Relaxed structures from a DFT study of the reaction I* + H* → HI(g) (recombinative desorption) at neighbouring atoms of two dimers in one row (Ge-I and Ge-H) on otherwise clean Si(001)-2×1

They can include metastable forms and reference structures, such as a clean host or a free molecule. Learned potentials proposed many of the starting structures, and made any amorphous part.

A slab (Ge2H33ISi110), relaxed in r2SCAN+rVV10 with the first 64 atoms held:
146
Lattice="15.3748 0 0 0 15.3748 0 0 0 25" pbc="T T F"
H 1.922 0.789 6
H 5.766 0.789 6
H 9.609 0.789 6
H 13.453 0.789 6
H 1.922 3.055 6
H 5.766 3.055 6
H 9.609 3.055 6
H 13.453 3.055 6
H 1.922 4.633 6
H 5.766 4.633 6
H 9.609 4.633 6
H 13.453 4.633 6
H 1.922 6.899 6
H 5.766 6.899 6
H 9.609 6.899 6
H 13.453 6.899 6
H 1.922 8.476 6
H 5.766 8.476 6
H 9.609 8.476 6
H 13.453 8.476 6
H 1.922 10.742 6
H 5.766 10.742 6
H 9.609 10.742 6
H 13.453 10.742 6
H 1.922 12.32 6
H 5.766 12.32 6
H 9.609 12.32 6
H 13.453 12.32 6
H 1.922 14.586 6
H 5.766 14.586 6
H 9.609 14.586 6
H 13.453 14.586 6
Si 1.922 1.922 6.968
Si 5.766 1.922 6.968
Si 9.609 1.922 6.968
Si 13.453 1.922 6.968
Si 1.922 5.766 6.968
Si 5.766 5.766 6.968
Si 9.609 5.766 6.968
Si 13.453 5.766 6.968
Si 1.922 9.609 6.968
Si 5.766 9.609 6.968
Si 9.609 9.609 6.968
Si 13.453 9.609 6.968
Si 1.922 13.453 6.968
Si 5.766 13.453 6.968
Si 9.609 13.453 6.968
Si 13.453 13.453 6.968
Si 0 1.922 8.327
Si 3.844 1.922 8.327
Si 7.687 1.922 8.327
Si 11.531 1.922 8.327
Si 0 5.766 8.327
Si 3.844 5.766 8.327
Si 7.687 5.766 8.327
Si 11.531 5.766 8.327
Si 0 9.609 8.327
Si 3.844 9.609 8.327
Si 7.687 9.609 8.327
Si 11.531 9.609 8.327
Si 0 13.453 8.327
Si 3.844 13.453 8.327
Si 7.687 13.453 8.327
Si 11.531 13.453 8.327
Si 3.898 0.003 9.674
Si 11.59 -0.001 9.684
Si 15.358 0.002 9.68
Si 3.86 3.843 9.686
Si 7.627 3.845 9.688
Si 11.545 3.84 9.687
Si 15.311 3.843 9.682
Si 3.906 7.685 9.678
Si 7.678 7.693 9.697
Si 11.59 7.69 9.689
Si 15.363 7.685 9.684
Si 3.86 11.531 9.681
Si 7.63 11.529 9.684
Si 11.555 11.531 9.68
Si 15.316 11.53 9.678
Si 7.667 15.372 9.684
Si 1.949 0.003 10.937
Si 9.634 -0.001 10.948
Si 1.89 3.847 10.941
Si 1.956 7.683 10.942
Si 1.893 11.528 10.939
Si 9.592 11.514 10.94
Si 9.582 3.85 10.953
Si 9.647 7.692 10.974
Si 5.78 0.016 11.125
Si 13.483 0.01 11.132
Si 13.424 3.844 11.139
Si 5.735 3.851 11.144
Si 5.785 7.676 11.136
Si 13.486 7.676 11.135
Si 5.737 11.527 11.134
Si 13.432 11.527 11.134
Si 1.918 1.923 12.266
Si 9.603 1.917 12.279
Si 1.923 5.765 12.277
Si 9.595 5.761 12.289
Si 1.923 9.607 12.268
Si 9.604 9.631 12.307
Si 9.61 13.432 12.255
Si 1.917 13.454 12.258
Si 5.756 1.926 12.549
Si 5.735 9.6 12.533
Si 13.468 9.6 12.531
Si 5.724 13.468 12.515
Si 13.473 13.46 12.525
Si 13.45 1.924 12.551
Si 5.769 5.765 12.563
Si 13.443 5.759 12.553
Si 7.753 13.465 13.736
Si 3.729 1.82 13.802
Si 11.421 1.829 13.804
Si 0.104 2.032 13.803
Si 7.774 2.058 13.816
Si 0.098 5.654 13.802
Si 7.806 5.677 13.788
Si 3.74 5.877 13.815
Si 11.422 5.88 13.816
Si 11.473 9.445 13.819
Si 3.729 9.493 13.813
Si 7.759 9.583 13.755
Si 0.108 9.71 13.796
Si 0.11 13.348 13.797
Si 3.721 13.567 13.801
Si 11.45 13.57 13.77
Si 0.991 0.004 14.535
Si 8.693 0.061 14.534
Si 2.85 3.851 14.543
Si 10.518 3.86 14.529
Si 0.988 7.68 14.534
Si 2.849 11.529 14.532
Si 10.754 11.504 14.545
Ge 8.468 7.653 14.982
Ge 8.37 11.529 14.994
Si 8.299 3.87 15.245
Si 10.915 15.372 15.249
Si 3.213 0.006 15.265
Si 0.625 3.844 15.264
Si 3.206 7.685 15.275
Si 10.947 7.668 15.327
Si 0.623 11.529 15.254
H 8.014 11.566 16.48
I 7.204 7.726 17.219

A slab (Ge2H32Si110), relaxed in r2SCAN+rVV10 with the first 64 atoms held:
144
Lattice="15.3748 0 0 0 15.3748 0 0 0 25" pbc="T T F"
H 1.922 0.789 6
H 5.766 0.789 6
H 9.609 0.789 6
H 13.453 0.789 6
H 1.922 3.055 6
H 5.766 3.055 6
H 9.609 3.055 6
H 13.453 3.055 6
H 1.922 4.633 6
H 5.766 4.633 6
H 9.609 4.633 6
H 13.453 4.633 6
H 1.922 6.899 6
H 5.766 6.899 6
H 9.609 6.899 6
H 13.453 6.899 6
H 1.922 8.476 6
H 5.766 8.476 6
H 9.609 8.476 6
H 13.453 8.476 6
H 1.922 10.742 6
H 5.766 10.742 6
H 9.609 10.742 6
H 13.453 10.742 6
H 1.922 12.32 6
H 5.766 12.32 6
H 9.609 12.32 6
H 13.453 12.32 6
H 1.922 14.586 6
H 5.766 14.586 6
H 9.609 14.586 6
H 13.453 14.586 6
Si 1.922 1.922 6.968
Si 5.766 1.922 6.968
Si 9.609 1.922 6.968
Si 13.453 1.922 6.968
Si 1.922 5.766 6.968
Si 5.766 5.766 6.968
Si 9.609 5.766 6.968
Si 13.453 5.766 6.968
Si 1.922 9.609 6.968
Si 5.766 9.609 6.968
Si 9.609 9.609 6.968
Si 13.453 9.609 6.968
Si 1.922 13.453 6.968
Si 5.766 13.453 6.968
Si 9.609 13.453 6.968
Si 13.453 13.453 6.968
Si 0 1.922 8.327
Si 3.844 1.922 8.327
Si 7.687 1.922 8.327
Si 11.531 1.922 8.327
Si 0 5.766 8.327
Si 3.844 5.766 8.327
Si 7.687 5.766 8.327
Si 11.531 5.766 8.327
Si 0 9.609 8.327
Si 3.844 9.609 8.327
Si 7.687 9.609 8.327
Si 11.531 9.609 8.327
Si 0 13.453 8.327
Si 3.844 13.453 8.327
Si 7.687 13.453 8.327
Si 11.531 13.453 8.327
Si 3.887 0 9.672
Si 7.644 -0.001 9.675
Si 11.568 0 9.693
Si 15.339 0 9.692
Si 3.878 3.843 9.691
Si 7.653 3.845 9.695
Si 11.573 3.845 9.676
Si 15.331 3.843 9.673
Si 3.888 7.687 9.672
Si 7.644 7.688 9.675
Si 11.569 7.687 9.693
Si 15.341 7.687 9.691
Si 3.881 11.532 9.693
Si 7.654 11.53 9.697
Si 11.571 11.53 9.679
Si 15.331 11.532 9.673
Si 1.939 0 10.94
Si 1.904 3.843 10.939
Si 9.626 3.852 10.95
Si 1.94 7.687 10.939
Si 9.595 7.689 10.94
Si 1.905 11.531 10.939
Si 9.593 15.372 10.942
Si 9.625 11.523 10.956
Si 5.763 0.002 11.123
Si 13.454 3.842 11.123
Si 5.764 7.686 11.124
Si 13.454 11.532 11.124
Si 13.454 0.001 11.156
Si 5.762 3.842 11.153
Si 13.457 7.686 11.152
Si 5.765 11.533 11.158
Si 1.921 1.922 12.267
Si 9.607 1.922 12.266
Si 1.922 5.765 12.266
Si 9.604 5.778 12.279
Si 1.922 9.609 12.265
Si 9.607 9.596 12.286
Si 1.921 13.453 12.266
Si 9.61 13.453 12.277
Si 5.763 1.909 12.547
Si 13.453 1.936 12.548
Si 5.764 5.775 12.544
Si 13.459 5.751 12.543
Si 5.763 9.596 12.546
Si 13.459 9.621 12.542
Si 13.454 13.441 12.548
Si 5.761 13.472 12.549
Si 3.737 1.81 13.801
Si 7.79 1.812 13.798
Si 0.105 2.034 13.801
Si 11.424 2.034 13.798
Si 0.108 5.651 13.801
Si 11.437 5.665 13.799
Si 3.738 5.878 13.799
Si 7.781 5.872 13.805
Si 3.738 9.498 13.798
Si 7.781 9.464 13.801
Si 0.107 9.722 13.799
Si 11.443 9.716 13.807
Si 0.106 13.339 13.801
Si 11.433 13.335 13.809
Si 3.735 13.569 13.803
Si 7.787 13.602 13.795
Si 0.979 0 14.533
Si 2.863 3.845 14.533
Si 8.663 3.846 14.514
Si 0.98 7.686 14.531
Si 2.864 11.533 14.532
Si 10.553 15.372 14.531
Si 10.575 7.69 14.555
Ge 8.642 11.53 14.599
Si 10.884 3.85 15.249
Si 3.201 0.002 15.263
Si 8.33 0.015 15.259
Si 0.641 3.843 15.262
Si 3.203 7.688 15.257
Si 0.64 11.53 15.26
Si 10.949 11.525 15.289
Ge 8.281 7.672 15.408

A slab (Ge2H32Si110), relaxed in r2SCAN+rVV10 with the first 64 atoms held:
144
Lattice="15.3748 0 0 0 15.3748 0 0 0 25" pbc="T T F"
H 1.922 0.789 6
H 5.766 0.789 6
H 9.609 0.789 6
H 13.453 0.789 6
H 1.922 3.055 6
H 5.766 3.055 6
H 9.609 3.055 6
H 13.453 3.055 6
H 1.922 4.633 6
H 5.766 4.633 6
H 9.609 4.633 6
H 13.453 4.633 6
H 1.922 6.899 6
H 5.766 6.899 6
H 9.609 6.899 6
H 13.453 6.899 6
H 1.922 8.476 6
H 5.766 8.476 6
H 9.609 8.476 6
H 13.453 8.476 6
H 1.922 10.742 6
H 5.766 10.742 6
H 9.609 10.742 6
H 13.453 10.742 6
H 1.922 12.32 6
H 5.766 12.32 6
H 9.609 12.32 6
H 13.453 12.32 6
H 1.922 14.586 6
H 5.766 14.586 6
H 9.609 14.586 6
H 13.453 14.586 6
Si 1.922 1.922 6.968
Si 5.766 1.922 6.968
Si 9.609 1.922 6.968
Si 13.453 1.922 6.968
Si 1.922 5.766 6.968
Si 5.766 5.766 6.968
Si 9.609 5.766 6.968
Si 13.453 5.766 6.968
Si 1.922 9.609 6.968
Si 5.766 9.609 6.968
Si 9.609 9.609 6.968
Si 13.453 9.609 6.968
Si 1.922 13.453 6.968
Si 5.766 13.453 6.968
Si 9.609 13.453 6.968
Si 13.453 13.453 6.968
Si 0 1.922 8.327
Si 3.844 1.922 8.327
Si 7.687 1.922 8.327
Si 11.531 1.922 8.327
Si 0 5.766 8.327
Si 3.844 5.766 8.327
Si 7.687 5.766 8.327
Si 11.531 5.766 8.327
Si 0 9.609 8.327
Si 3.844 9.609 8.327
Si 7.687 9.609 8.327
Si 11.531 9.609 8.327
Si 0 13.453 8.327
Si 3.844 13.453 8.327
Si 7.687 13.453 8.327
Si 11.531 13.453 8.327
Si 3.898 0.003 9.675
Si 7.669 0.003 9.682
Si 11.587 -0.001 9.685
Si 15.348 0 9.689
Si 3.869 3.844 9.689
Si 7.631 3.846 9.687
Si 11.548 3.841 9.684
Si 15.32 3.842 9.676
Si 3.899 7.686 9.678
Si 7.652 7.687 9.678
Si 11.573 7.691 9.689
Si 15.351 7.689 9.686
Si 3.87 11.53 9.688
Si 7.65 11.526 9.693
Si 11.564 11.53 9.682
Si 15.32 11.532 9.679
Si 1.947 0 10.938
Si 9.631 0 10.948
Si 1.896 3.843 10.938
Si 1.947 7.687 10.939
Si 9.607 7.687 10.944
Si 1.898 11.532 10.939
Si 9.587 3.843 10.952
Si 9.614 11.516 10.959
Si 5.784 0.013 11.125
Si 13.433 3.834 11.125
Si 5.777 7.678 11.138
Si 13.466 7.696 11.138
Si 5.756 11.523 11.142
Si 13.441 11.54 11.138
Si 5.746 3.852 11.152
Si 13.47 15.368 11.152
Si 1.921 1.922 12.264
Si 9.609 1.92 12.289
Si 1.924 5.764 12.265
Si 9.543 5.771 12.267
Si 1.922 9.61 12.265
Si 9.607 9.592 12.303
Si 9.67 13.448 12.263
Si 1.92 13.455 12.266
Si 13.479 5.759 12.516
Si 5.764 9.599 12.548
Si 13.457 9.618 12.545
Si 5.739 13.464 12.518
Si 5.764 1.921 12.551
Si 13.453 1.926 12.551
Si 5.784 5.77 12.569
Si 13.436 13.45 12.568
Si 11.448 5.777 13.746
Si 7.774 13.488 13.739
Si 3.735 1.817 13.801
Si 11.434 1.82 13.821
Si 0.108 2.028 13.801
Si 7.782 2.043 13.823
Si 0.111 5.652 13.801
Si 7.808 5.768 13.833
Si 3.742 5.875 13.798
Si 3.737 9.497 13.799
Si 7.773 9.462 13.819
Si 0.107 9.722 13.799
Si 11.45 9.718 13.83
Si 0.102 13.345 13.799
Si 11.409 13.45 13.83
Si 3.733 13.569 13.802
Si 8.755 0.06 14.535
Si 2.852 3.848 14.534
Si 10.463 3.817 14.535
Si 0.983 7.689 14.532
Si 2.861 11.531 14.53
Si 0.99 15.372 14.535
Si 10.481 7.732 14.56
Ge 8.732 11.491 14.604
Si 8.256 3.887 15.228
Si 10.96 15.342 15.226
Si 3.215 0.006 15.265
Si 0.628 3.84 15.263
Si 3.205 7.685 15.255
Si 0.639 11.535 15.255
Si 11.016 11.571 15.258
Ge 8.212 7.638 15.382

A slab (Ge2H35ISi110), relaxed in r2SCAN+rVV10 with the first 64 atoms held:
148
Lattice="15.3748 0 0 0 15.3748 0 0 0 25" pbc="T T F"
H 1.922 0.789 6
H 5.766 0.789 6
H 9.609 0.789 6
H 13.453 0.789 6
H 1.922 3.055 6
H 5.766 3.055 6
H 9.609 3.055 6
H 13.453 3.055 6
H 1.922 4.633 6
H 5.766 4.633 6
H 9.609 4.633 6
H 13.453 4.633 6
H 1.922 6.899 6
H 5.766 6.899 6
H 9.609 6.899 6
H 13.453 6.899 6
H 1.922 8.476 6
H 5.766 8.476 6
H 9.609 8.476 6
H 13.453 8.476 6
H 1.922 10.742 6
H 5.766 10.742 6
H 9.609 10.742 6
H 13.453 10.742 6
H 1.922 12.32 6
H 5.766 12.32 6
H 9.609 12.32 6
H 13.453 12.32 6
H 1.922 14.586 6
H 5.766 14.586 6
H 9.609 14.586 6
H 13.453 14.586 6
Si 1.922 1.922 6.968
Si 5.766 1.922 6.968
Si 9.609 1.922 6.968
Si 13.453 1.922 6.968
Si 1.922 5.766 6.968
Si 5.766 5.766 6.968
Si 9.609 5.766 6.968
Si 13.453 5.766 6.968
Si 1.922 9.609 6.968
Si 5.766 9.609 6.968
Si 9.609 9.609 6.968
Si 13.453 9.609 6.968
Si 1.922 13.453 6.968
Si 5.766 13.453 6.968
Si 9.609 13.453 6.968
Si 13.453 13.453 6.968
Si 0 1.922 8.327
Si 3.844 1.922 8.327
Si 7.687 1.922 8.327
Si 11.531 1.922 8.327
Si 0 5.766 8.327
Si 3.844 5.766 8.327
Si 7.687 5.766 8.327
Si 11.531 5.766 8.327
Si 0 9.609 8.327
Si 3.844 9.609 8.327
Si 7.687 9.609 8.327
Si 11.531 9.609 8.327
Si 0 13.453 8.327
Si 3.844 13.453 8.327
Si 7.687 13.453 8.327
Si 11.531 13.453 8.327
Si 3.903 0.003 9.678
Si 7.674 0.002 9.688
Si 11.589 0 9.687
Si 15.354 0.001 9.687
Si 3.862 3.842 9.685
Si 7.631 3.845 9.688
Si 11.547 3.841 9.685
Si 15.316 3.841 9.678
Si 3.902 7.686 9.68
Si 7.663 7.688 9.683
Si 11.582 7.689 9.687
Si 15.356 7.687 9.685
Si 3.861 11.532 9.683
Si 7.636 11.529 9.686
Si 11.556 11.531 9.681
Si 15.316 11.533 9.679
Si 1.951 0.001 10.938
Si 1.893 3.844 10.939
Si 1.95 7.687 10.942
Si 9.623 7.698 10.949
Si 1.893 11.531 10.941
Si 9.596 11.523 10.944
Si 9.587 3.846 10.955
Si 9.637 15.37 10.959
Si 5.789 0.01 11.132
Si 5.738 3.843 11.143
Si 13.43 3.832 11.131
Si 5.785 7.68 11.137
Si 13.474 7.688 11.138
Si 5.741 11.533 11.133
Si 13.434 11.538 11.135
Si 13.476 15.372 11.147
Si 1.922 1.922 12.265
Si 9.611 1.923 12.291
Si 1.921 5.764 12.268
Si 9.582 5.776 12.266
Si 1.922 9.609 12.269
Si 9.614 9.611 12.275
Si 9.64 13.44 12.266
Si 1.921 13.455 12.266
Si 13.47 5.753 12.528
Si 5.746 9.609 12.533
Si 13.46 9.615 12.537
Si 5.748 13.464 12.529
Si 5.765 1.923 12.555
Si 13.454 1.921 12.555
Si 5.762 5.76 12.555
Si 13.444 13.453 12.558
Si 7.783 9.637 13.745
Si 7.787 13.444 13.748
Si 3.734 1.816 13.803
Si 11.433 1.808 13.829
Si 0.11 2.029 13.803
Si 7.786 2.043 13.826
Si 0.108 5.65 13.803
Si 7.799 5.651 13.785
Si 11.435 5.79 13.757
Si 3.734 5.875 13.806
Si 3.734 9.499 13.808
Si 11.429 9.613 13.775
Si 0.105 9.717 13.799
Si 0.104 13.345 13.798
Si 11.409 13.507 13.805
Si 3.734 13.566 13.803
Si 8.721 0.045 14.54
Si 2.848 3.846 14.538
Si 0.986 7.685 14.53
Si 2.858 11.532 14.537
Si 0.994 15.372 14.534
Si 10.496 3.808 14.552
Ge 8.379 7.661 14.951
Si 10.83 7.691 15.005
Ge 8.432 11.537 15.046
Si 10.874 11.547 15.001
Si 10.931 15.347 15.249
Si 3.217 0.003 15.267
Si 0.624 3.839 15.272
Si 8.283 3.859 15.267
Si 3.207 7.686 15.267
Si 0.633 11.532 15.255
H 11.345 7.665 16.402
H 11.404 11.527 16.395
H 7.84 11.556 16.458
I 7.402 7.723 17.309

A slab (Ge2H33ISi110), relaxed in r2SCAN+rVV10 with the first 64 atoms held:
146
Lattice="15.3748 0 0 0 15.3748 0 0 0 25" pbc="T T F"
H 1.922 0.789 6
H 5.766 0.789 6
H 9.609 0.789 6
H 13.453 0.789 6
H 1.922 3.055 6
H 5.766 3.055 6
H 9.609 3.055 6
H 13.453 3.055 6
H 1.922 4.633 6
H 5.766 4.633 6
H 9.609 4.633 6
H 13.453 4.633 6
H 1.922 6.899 6
H 5.766 6.899 6
H 9.609 6.899 6
H 13.453 6.899 6
H 1.922 8.476 6
H 5.766 8.476 6
H 9.609 8.476 6
H 13.453 8.476 6
H 1.922 10.742 6
H 5.766 10.742 6
H 9.609 10.742 6
H 13.453 10.742 6
H 1.922 12.32 6
H 5.766 12.32 6
H 9.609 12.32 6
H 13.453 12.32 6
H 1.922 14.586 6
H 5.766 14.586 6
H 9.609 14.586 6
H 13.453 14.586 6
Si 1.922 1.922 6.968
Si 5.766 1.922 6.968
Si 9.609 1.922 6.968
Si 13.453 1.922 6.968
Si 1.922 5.766 6.968
Si 5.766 5.766 6.968
Si 9.609 5.766 6.968
Si 13.453 5.766 6.968
Si 1.922 9.609 6.968
Si 5.766 9.609 6.968
Si 9.609 9.609 6.968
Si 13.453 9.609 6.968
Si 1.922 13.453 6.968
Si 5.766 13.453 6.968
Si 9.609 13.453 6.968
Si 13.453 13.453 6.968
Si 0 1.922 8.327
Si 3.844 1.922 8.327
Si 7.687 1.922 8.327
Si 11.531 1.922 8.327
Si 0 5.766 8.327
Si 3.844 5.766 8.327
Si 7.687 5.766 8.327
Si 11.531 5.766 8.327
Si 0 9.609 8.327
Si 3.844 9.609 8.327
Si 7.687 9.609 8.327
Si 11.531 9.609 8.327
Si 0 13.453 8.327
Si 3.844 13.453 8.327
Si 7.687 13.453 8.327
Si 11.531 13.453 8.327
Si 3.901 0.003 9.677
Si 7.671 0.001 9.686
Si 11.586 -0.001 9.687
Si 15.354 0.001 9.686
Si 3.861 3.842 9.684
Si 7.628 3.846 9.686
Si 11.546 3.842 9.684
Si 15.317 3.842 9.677
Si 3.902 7.685 9.678
Si 7.666 7.688 9.686
Si 11.581 7.689 9.689
Si 15.358 7.687 9.684
Si 3.862 11.532 9.682
Si 7.64 11.527 9.69
Si 11.556 11.53 9.682
Si 15.318 11.533 9.678
Si 1.949 0.001 10.939
Si 1.893 3.843 10.941
Si 1.951 7.686 10.942
Si 1.895 11.531 10.94
Si 9.584 3.844 10.95
Si 9.625 7.693 10.958
Si 9.602 11.518 10.956
Si 9.633 15.368 10.956
Si 5.785 0.011 11.129
Si 13.477 0.001 11.144
Si 5.735 3.843 11.14
Si 13.431 3.834 11.128
Si 5.784 7.68 11.135
Si 13.477 7.688 11.136
Si 5.741 11.534 11.134
Si 13.436 11.54 11.133
Si 1.92 1.921 12.268
Si 9.604 1.92 12.282
Si 1.925 5.764 12.27
Si 9.577 5.769 12.271
Si 1.925 9.609 12.268
Si 9.608 9.605 12.295
Si 9.636 13.439 12.27
Si 1.919 13.454 12.265
Si 13.476 5.754 12.526
Si 5.741 9.608 12.531
Si 13.474 9.615 12.532
Si 5.745 13.467 12.527
Si 5.763 1.923 12.553
Si 13.453 1.924 12.552
Si 5.759 5.759 12.552
Si 13.451 13.457 12.552
Si 7.781 13.451 13.747
Si 3.733 1.817 13.804
Si 11.427 1.821 13.813
Si 0.106 2.03 13.806
Si 7.783 2.046 13.821
Si 7.791 5.644 13.784
Si 0.111 5.652 13.803
Si 11.445 5.792 13.759
Si 3.737 5.873 13.809
Si 3.733 9.499 13.807
Si 7.768 9.637 13.752
Si 11.456 9.617 13.782
Si 0.112 9.721 13.8
Si 0.106 13.347 13.8
Si 11.422 13.527 13.798
Si 3.732 13.568 13.802
Si 0.989 0 14.539
Si 8.718 0.051 14.536
Si 2.851 3.845 14.543
Si 10.488 3.819 14.543
Si 0.989 7.687 14.53
Si 2.856 11.534 14.534
Ge 8.361 7.656 14.946
Si 10.857 11.559 14.937
Si 10.814 7.692 14.964
Ge 8.423 11.542 15.042
Si 10.931 15.366 15.238
Si 3.213 0.004 15.265
Si 0.625 3.842 15.269
Si 8.273 3.858 15.271
Si 3.208 7.686 15.267
Si 0.632 11.535 15.26
H 7.854 11.564 16.463
I 7.382 7.705 17.305
